Relaxed structures: Fm-3m NaH(100) on F-43m InSb(100)

4 cells of NaH(100) on 2 of InSb(100), with [01-1] along [001]; the film is strained by −3.0% and −3.0% in the plane and +1.1% along its normal. The learned potential PET-MAD placed the film on the substrate, for up to three pairs of terminations. DFT then relaxed up to 6 Å on each side of the interface, with the rest of the substrate held and the rest of the film rigid, and the same atoms of each slab alone.

The interface (32 H, 14 In, 32 Na and 14 Sb atoms), relaxed in r2SCAN+rVV10:
92
Lattice="4.6157 4.6157 0 -4.6157 4.6157 0 0 0 53.76" pbc="T T F"
Sb -0.364 2.307 7.047
Sb 0.401 6.923 7.049
In -2.288 6.902 7.072
In -4.61 4.614 8.744
In 0.002 4.613 8.742
Sb -2.303 4.629 10.401
Sb 2.312 4.602 10.398
In -2.308 2.308 12.014
In 2.308 2.308 12.014
Sb 0 2.308 13.646
Sb 0 6.923 13.646
In 0 0 15.278
In 0 4.616 15.278
Sb -2.308 4.616 16.91
Sb 2.308 4.616 16.91
In -2.308 2.308 18.542
In 2.308 2.308 18.542
Sb 0 2.308 20.174
Sb 0 6.923 20.174
In 0 0 21.806
In 0 4.616 21.806
Sb -2.295 4.609 23.419
Sb 2.295 4.609 23.418
In -2.307 6.917 25.043
In 2.305 6.916 25.043
Sb 0 1.93 26.718
Sb -0.001 7.272 26.728
In -0.004 4.599 27.342
H -0.012 4.585 29.363
Na -2.475 4.571 29.82
Na 2.448 4.571 29.833
Na -0.013 2.188 29.916
Na -0.013 6.958 29.925
H -2.321 6.88 30.033
H 2.297 6.88 30.033
H -0.013 9.189 30.196
H -0.012 2.299 32.381
H -2.285 4.569 32.374
H 2.262 4.569 32.373
H -0.012 6.841 32.381
Na -2.32 6.876 32.351
Na 2.297 6.878 32.351
Na -0.011 9.186 32.413
Na -0.012 4.569 32.471
Na -0.011 2.261 34.817
Na -2.319 4.569 34.817
H -0.011 4.569 34.817
Na 2.296 4.569 34.817
H -2.319 6.877 34.817
Na -0.011 6.877 34.817
H 2.296 6.877 34.817
H -0.011 9.184 34.817
H -0.011 2.261 37.222
H -2.319 4.569 37.222
Na -0.011 4.569 37.222
H 2.296 4.569 37.222
Na -2.319 6.877 37.222
H -0.011 6.877 37.222
Na 2.296 6.877 37.222
Na -0.011 9.184 37.222
Na -0.011 2.261 39.628
Na -2.319 4.569 39.628
H -0.011 4.569 39.628
Na 2.296 4.569 39.628
H -2.319 6.877 39.628
Na -0.011 6.877 39.628
H 2.296 6.877 39.628
H -0.011 9.184 39.628
H -0.011 2.261 42.034
H -2.319 4.569 42.034
Na -0.011 4.569 42.034
H 2.296 4.569 42.034
Na -2.319 6.877 42.034
H -0.011 6.877 42.034
Na 2.296 6.877 42.034
Na -0.011 9.184 42.034
Na -0.004 2.267 44.431
Na -2.311 4.574 44.431
H -0.006 4.576 44.423
Na 2.304 4.574 44.431
H -2.314 6.883 44.423
Na -0.003 6.882 44.431
H 2.302 6.883 44.423
H -0.006 9.191 44.423
H -0.016 2.26 46.84
H -2.324 4.568 46.84
Na -0.011 4.568 46.827
H 2.292 4.568 46.84
Na -2.319 6.876 46.827
H -0.016 6.876 46.84
Na 2.296 6.876 46.827
Na -0.011 9.184 46.827

The strained slab of Fm-3m NaH(100) alone (32 H and 32 Na atoms), relaxed in r2SCAN+rVV10:
64
Lattice="4.6157 4.6157 0 -4.6157 4.6157 0 0 0 30.24" pbc="T T F"
Na -0.002 2.243 6.719
H -0.001 4.55 6.712
Na -2.307 4.552 6.721
Na 2.311 4.554 6.724
H -2.312 6.858 6.707
Na 0 6.858 6.722
H 2.304 6.858 6.71
H -0.003 9.166 6.712
H -0.005 2.248 9.127
H -2.31 4.557 9.128
Na 0 4.555 9.122
H 2.309 4.551 9.13
Na -2.316 6.869 9.124
H -0.003 6.862 9.128
Na 2.305 6.862 9.125
Na 0.001 9.168 9.125
Na -0.005 2.249 11.51
Na -2.312 4.557 11.51
H -0.005 4.557 11.51
Na 2.303 4.557 11.51
H -2.312 6.865 11.51
Na -0.005 6.865 11.51
H 2.303 6.865 11.51
H -0.005 9.172 11.51
H -0.005 2.249 13.916
H -2.312 4.557 13.916
Na -0.005 4.557 13.916
H 2.303 4.557 13.916
Na -2.312 6.865 13.916
H -0.005 6.865 13.916
Na 2.303 6.865 13.916
Na -0.005 9.172 13.916
Na -0.005 2.249 16.322
Na -2.312 4.557 16.322
H -0.005 4.557 16.322
Na 2.303 4.557 16.322
H -2.312 6.865 16.322
Na -0.005 6.865 16.322
H 2.303 6.865 16.322
H -0.005 9.172 16.322
H -0.005 2.249 18.727
H -2.312 4.557 18.727
Na -0.005 4.557 18.727
H 2.303 4.557 18.727
Na -2.312 6.865 18.727
H -0.005 6.865 18.727
Na 2.303 6.865 18.727
Na -0.005 9.172 18.727
Na 0.003 2.255 21.124
Na -2.304 4.562 21.124
H 0.001 4.564 21.116
Na 2.311 4.562 21.124
H -2.307 6.871 21.116
Na 0.003 6.87 21.124
H 2.309 6.871 21.116
H 0.001 9.179 21.116
H -0.009 2.248 23.533
H -2.317 4.556 23.533
Na -0.004 4.556 23.52
H 2.299 4.556 23.533
Na -2.312 6.864 23.52
H -0.009 6.864 23.533
Na 2.303 6.864 23.52
Na -0.004 9.172 23.52

The interface (32 H, 14 In, 32 Na and 14 Sb atoms), relaxed in r2SCAN+rVV10:
92
Lattice="4.6157 4.6157 0 -4.6157 4.6157 0 0 0 56" pbc="T T F"
Sb 0.006 2.305 7.115
In 0.005 0.554 9.222
In 0.006 4.045 9.226
Sb -2.301 4.619 10.751
Sb 2.311 4.62 10.753
In -2.288 6.929 12.411
In 2.287 6.929 12.41
Sb 0 2.308 14.033
Sb 0 6.923 14.033
In 0 0 15.665
In 0 4.616 15.665
Sb -2.308 4.616 17.297
Sb 2.308 4.616 17.297
In -2.308 2.308 18.929
In 2.308 2.308 18.929
Sb 0 2.308 20.561
Sb 0 6.923 20.561
In 0 0 22.193
In 0 4.616 22.193
Sb -2.308 4.616 23.825
Sb 2.308 4.616 23.825
In 2.248 2.299 25.434
In 2.233 6.927 25.453
Sb -0.057 2.558 27.083
Sb -0.083 6.81 27.107
In -4.265 4.7 28.258
In 0.805 4.715 28.994
Sb -2.045 3.889 29.859
Na -2.208 6.847 31.44
H -2.283 4.625 31.472
Na 2.385 6.323 31.966
Na 0.063 8.865 32.137
H 0.13 1.947 32.156
Na 0.172 4.256 32.195
H 0.057 6.56 32.18
H 2.443 4.21 32.316
Na 0.126 1.943 34.503
H 0.057 4.254 34.535
Na 0.061 6.568 34.508
H 2.403 6.599 34.486
H 0.142 8.872 34.529
Na 2.414 4.217 34.576
Na -2.213 4.273 34.703
H -2.215 6.53 34.666
H 0.097 1.945 37.003
H -2.211 4.253 37.003
Na 0.097 4.253 37.003
H 2.405 4.253 37.003
Na -2.211 6.561 37.003
H 0.097 6.561 37.003
Na 2.405 6.561 37.003
Na 0.097 8.868 37.003
Na 0.097 1.945 39.409
Na -2.211 4.253 39.409
H 0.097 4.253 39.409
Na 2.405 4.253 39.409
H -2.211 6.561 39.409
Na 0.097 6.561 39.409
H 2.405 6.561 39.409
H 0.097 8.868 39.409
H 0.097 1.945 41.815
H -2.211 4.253 41.815
Na 0.097 4.253 41.815
H 2.405 4.253 41.815
Na -2.211 6.561 41.815
H 0.097 6.561 41.815
Na 2.405 6.561 41.815
Na 0.097 8.868 41.815
Na 0.097 1.945 44.221
Na -2.211 4.253 44.221
H 0.097 4.253 44.221
Na 2.405 4.253 44.221
H -2.211 6.561 44.221
Na 0.097 6.561 44.221
H 2.405 6.561 44.221
H 0.097 8.868 44.221
H 0.102 1.952 46.609
H -2.206 4.26 46.609
Na 0.105 4.258 46.617
H 2.41 4.26 46.609
Na -2.203 6.566 46.617
H 0.102 6.567 46.609
Na 2.412 6.566 46.617
Na 0.105 8.874 46.617
Na 0.097 1.944 49.013
Na -2.211 4.252 49.013
H 0.092 4.252 49.026
Na 2.405 4.252 49.013
H -2.215 6.56 49.026
Na 0.097 6.56 49.013
H 2.4 6.56 49.026
H 0.092 8.867 49.026
